Relaxed structures: Sc3Zn4Si2

In Sc3Zn4Si2, every Sc atom was replaced by Mg, Zr, La or Lu. Each began in the structure of Sc3Zn4Si2, and the atoms and the lattice relaxed within its symmetry.

Sc3Zn4Si2 (P-62m), relaxed in AM05 (VASP):
{"group": "P-62m", "cell": {"a": 6.417, "c": 4.057}, "sites": [["Sc", "3f", 0, 0.5677, 0], ["Si", "2d", "1/3", "2/3", 0.5], ["Zn", "1a", 0, 0, 0], ["Zn", "3g", 0, 0.2427, 0.5]]}

Sc3Zn4Si2 (P-62m), relaxed in r2SCAN+SOC (our DFT code):
{"group": "P-62m", "cell": {"a": 6.46, "c": 4.086}, "sites": [["Sc", "3f", 0, 0.5676, 0], ["Si", "2d", "1/3", "2/3", 0.5], ["Zn", "1a", 0, 0, 0], ["Zn", "3g", 0, 0.2428, 0.5]]}

Sc3Zn4Si2 (P-62m), relaxed in OFR2 (VASP):
{"group": "P-62m", "cell": {"a": 6.428, "c": 4.064}, "sites": [["Sc", "3f", 0, 0.5681, 0], ["Si", "2d", "1/3", "2/3", 0.5], ["Zn", "1a", 0, 0, 0], ["Zn", "3g", 0, 0.2431, 0.5]]}

Sc3Zn4Si2 (P-62m), relaxed in HSEsol+SOC (our DFT code):
{"group": "P-62m", "cell": {"a": 6.429, "c": 4.07}, "sites": [["Sc", "3f", 0, 0.5659, 0], ["Si", "2d", "1/3", "2/3", 0.5], ["Zn", "1a", 0, 0, 0], ["Zn", "3g", 0, 0.2425, 0.5]]}

Mg3Zn4Si2 (P-62m), relaxed in PBEsol (our DFT code):
{"group": "P-62m", "cell": {"a": 6.482, "c": 4.074}, "sites": [["Mg", "3f", 0, 0.5719, 0], ["Si", "2d", "1/3", "2/3", 0.5], ["Zn", "1a", 0, 0, 0], ["Zn", "3g", 0, 0.2449, 0.5]]}

Mg3Zn4Si2 (P-62m), relaxed in r2SCAN+SOC (our DFT code):
{"group": "P-62m", "cell": {"a": 6.506, "c": 4.081}, "sites": [["Mg", "3f", 0, 0.5715, 0], ["Si", "2d", "1/3", "2/3", 0.5], ["Zn", "1a", 0, 0, 0], ["Zn", "3g", 0, 0.2463, 0.5]]}

Mg3Zn4Si2 (P-62m), relaxed in OFR2 (VASP):
{"group": "P-62m", "cell": {"a": 6.471, "c": 4.054}, "sites": [["Mg", "3f", 0, 0.5737, 0], ["Si", "2d", "1/3", "2/3", 0.5], ["Zn", "1a", 0, 0, 0], ["Zn", "3g", 0, 0.2461, 0.5]]}

Mg3Zn4Si2 (P-62m), relaxed in HSEsol+SOC (our DFT code):
{"group": "P-62m", "cell": {"a": 6.504, "c": 4.085}, "sites": [["Mg", "3f", 0, 0.5696, 0], ["Si", "2d", "1/3", "2/3", 0.5], ["Zn", "1a", 0, 0, 0], ["Zn", "3g", 0, 0.246, 0.5]]}

Mg3Zn4Si2 (P-62m), relaxed in HSE06 (our DFT code):
{"group": "P-62m", "cell": {"a": 6.577, "c": 4.111}, "sites": [["Mg", "3f", 0, 0.5699, 0], ["Si", "2d", "1/3", "2/3", 0.5], ["Zn", "1a", 0, 0, 0], ["Zn", "3g", 0, 0.2482, 0.5]]}

Zr3Zn4Si2 (P-62m), relaxed in PBEsol (our DFT code):
{"group": "P-62m", "cell": {"a": 6.564, "c": 3.881}, "sites": [["Si", "2d", "1/3", "2/3", 0.5], ["Zn", "1a", 0, 0, 0], ["Zn", "3g", 0, 0.245, 0.5], ["Zr", "3f", 0, 0.5814, 0]]}

Zr3Zn4Si2 (P-62m), relaxed in r2SCAN+SOC (our DFT code):
{"group": "P-62m", "cell": {"a": 6.627, "c": 3.891}, "sites": [["Si", "2d", "1/3", "2/3", 0.5], ["Zn", "1a", 0, 0, 0], ["Zn", "3g", 0, 0.2454, 0.5], ["Zr", "3f", 0, 0.5833, 0]]}

Zr3Zn4Si2 (P-62m), relaxed in OFR2 (VASP):
{"group": "P-62m", "cell": {"a": 6.596, "c": 3.872}, "sites": [["Si", "2d", "1/3", "2/3", 0.5], ["Zn", "1a", 0, 0, 0], ["Zn", "3g", 0, 0.2457, 0.5], ["Zr", "3f", 0, 0.5833, 0]]}

Zr3Zn4Si2 (P-62m), relaxed in HSEsol+SOC (our DFT code):
{"group": "P-62m", "cell": {"a": 6.599, "c": 3.858}, "sites": [["Si", "2d", "1/3", "2/3", 0.5], ["Zn", "1a", 0, 0, 0], ["Zn", "3g", 0, 0.2462, 0.5], ["Zr", "3f", 0, 0.5831, 0]]}

Zr3Zn4Si2 (P-62m), relaxed in HSE06 (our DFT code):
{"group": "P-62m", "cell": {"a": 6.684, "c": 3.865}, "sites": [["Si", "2d", "1/3", "2/3", 0.5], ["Zn", "1a", 0, 0, 0], ["Zn", "3g", 0, 0.2474, 0.5], ["Zr", "3f", 0, 0.5846, 0]]}

La3Zn4Si2 (P-62m), relaxed in PBEsol (our DFT code):
{"group": "P-62m", "cell": {"a": 7.042, "c": 4.43}, "sites": [["La", "3f", 0, 0.5772, 0], ["Si", "2d", "1/3", "2/3", 0.5], ["Zn", "1a", 0, 0, 0], ["Zn", "3g", 0, 0.2385, 0.5]]}

La3Zn4Si2 (P-62m), relaxed in r2SCAN+SOC (our DFT code):
{"group": "P-62m", "cell": {"a": 7.186, "c": 4.447}, "sites": [["La", "3f", 0, 0.5799, 0], ["Si", "2d", "1/3", "2/3", 0.5], ["Zn", "1a", 0, 0, 0], ["Zn", "3g", 0, 0.2365, 0.5]]}

La3Zn4Si2 (P-62m), relaxed in OFR2 (VASP):
{"group": "P-62m", "cell": {"a": 7.139, "c": 4.389}, "sites": [["La", "3f", 0, 0.5823, 0], ["Si", "2d", "1/3", "2/3", 0.5], ["Zn", "1a", 0, 0, 0], ["Zn", "3g", 0, 0.2364, 0.5]]}

La3Zn4Si2 (P-62m), relaxed in HSEsol+SOC (our DFT code):
{"group": "P-62m", "cell": {"a": 7.086, "c": 4.45}, "sites": [["La", "3f", 0, 0.5772, 0], ["Si", "2d", "1/3", "2/3", 0.5], ["Zn", "1a", 0, 0, 0], ["Zn", "3g", 0, 0.2411, 0.5]]}

La3Zn4Si2 (P-62m), relaxed in HSE06 (our DFT code):
{"group": "P-62m", "cell": {"a": 7.185, "c": 4.478}, "sites": [["La", "3f", 0, 0.5776, 0], ["Si", "2d", "1/3", "2/3", 0.5], ["Zn", "1a", 0, 0, 0], ["Zn", "3g", 0, 0.242, 0.5]]}

Lu3Zn4Si2 (P-62m), relaxed in PBEsol (our DFT code):
{"group": "P-62m", "cell": {"a": 6.565, "c": 4.157}, "sites": [["Lu", "3f", 0, 0.5712, 0], ["Si", "2d", "1/3", "2/3", 0.5], ["Zn", "1a", 0, 0, 0], ["Zn", "3g", 0, 0.2411, 0.5]]}

Lu3Zn4Si2 (P-62m), relaxed in AM05 (VASP):
{"group": "P-62m", "cell": {"a": 6.569, "c": 4.165}, "sites": [["Lu", "3f", 0, 0.5709, 0], ["Si", "2d", "1/3", "2/3", 0.5], ["Zn", "1a", 0, 0, 0], ["Zn", "3g", 0, 0.2411, 0.5]]}

Lu3Zn4Si2 (P-62m), relaxed in r2SCAN+SOC (our DFT code):
{"group": "P-62m", "cell": {"a": 6.608, "c": 4.188}, "sites": [["Lu", "3f", 0, 0.5711, 0], ["Si", "2d", "1/3", "2/3", 0.5], ["Zn", "1a", 0, 0, 0], ["Zn", "3g", 0, 0.2414, 0.5]]}

Lu3Zn4Si2 (P-62m), relaxed in OFR2 (VASP):
{"group": "P-62m", "cell": {"a": 6.581, "c": 4.163}, "sites": [["Lu", "3f", 0, 0.5714, 0], ["Si", "2d", "1/3", "2/3", 0.5], ["Zn", "1a", 0, 0, 0], ["Zn", "3g", 0, 0.2411, 0.5]]}

Lu3Zn4Si2 (P-62m), relaxed in HSEsol+SOC (our DFT code):
{"group": "P-62m", "cell": {"a": 6.594, "c": 4.194}, "sites": [["Lu", "3f", 0, 0.5698, 0], ["Si", "2d", "1/3", "2/3", 0.5], ["Zn", "1a", 0, 0, 0], ["Zn", "3g", 0, 0.2413, 0.5]]}

Lu3Zn4Si2 (P-62m), relaxed in HSE06 (our DFT code):
{"group": "P-62m", "cell": {"a": 6.677, "c": 4.241}, "sites": [["Lu", "3f", 0, 0.5694, 0], ["Si", "2d", "1/3", "2/3", 0.5], ["Zn", "1a", 0, 0, 0], ["Zn", "3g", 0, 0.2419, 0.5]]}

La3Zn4Si2 (P-62m), held on the lattice of Sc3Zn4Si2, relaxed in r2SCAN (our DFT code):
{"group": "P-62m", "cell": {"a": 6.461, "c": 4.087}, "sites": [["La", "3f", 0, 0.5715, 0], ["Si", "2d", "1/3", "2/3", 0.5], ["Zn", "1a", 0, 0, 0], ["Zn", "3g", 0, 0.2333, 0.5]]}

La3Zn4Si2 (P-62m), held on the lattice of Sc3Zn4Si2, relaxed in PBEsol (our DFT code):
{"group": "P-62m", "cell": {"a": 6.416, "c": 4.049}, "sites": [["La", "3f", 0, 0.5702, 0], ["Si", "2d", "1/3", "2/3", 0.5], ["Zn", "1a", 0, 0, 0], ["Zn", "3g", 0, 0.2333, 0.5]]}

La3Zn4Si2 (P-62m), held on the lattice of Sc3Zn4Si2, relaxed in r2SCAN+SOC (our DFT code):
{"group": "P-62m", "cell": {"a": 6.46, "c": 4.086}, "sites": [["La", "3f", 0, 0.5716, 0], ["Si", "2d", "1/3", "2/3", 0.5], ["Zn", "1a", 0, 0, 0], ["Zn", "3g", 0, 0.2333, 0.5]]}

La3Zn4Si2 (P-62m), held on the lattice of Sc3Zn4Si2, relaxed in OFR2 (VASP):
{"group": "P-62m", "cell": {"a": 6.427, "c": 4.064}, "sites": [["La", "3f", 0, 0.5713, 0], ["Si", "2d", "1/3", "2/3", 0.5], ["Zn", "1a", 0, 0, 0], ["Zn", "3g", 0, 0.2336, 0.5]]}

La3Zn4Si2 (P-62m), held on the lattice of Sc3Zn4Si2, relaxed in HSEsol+SOC (our DFT code):
{"group": "P-62m", "cell": {"a": 6.429, "c": 4.07}, "sites": [["La", "3f", 0, 0.5724, 0], ["Si", "2d", "1/3", "2/3", 0.5], ["Zn", "1a", 0, 0, 0], ["Zn", "3g", 0, 0.2346, 0.5]]}

La3Zn4Si2 (P-62m), held on the lattice of Sc3Zn4Si2, relaxed in HSE06 (our DFT code):
{"group": "P-62m", "cell": {"a": 6.496, "c": 4.11}, "sites": [["La", "3f", 0, 0.5732, 0], ["Si", "2d", "1/3", "2/3", 0.5], ["Zn", "1a", 0, 0, 0], ["Zn", "3g", 0, 0.2358, 0.5]]}
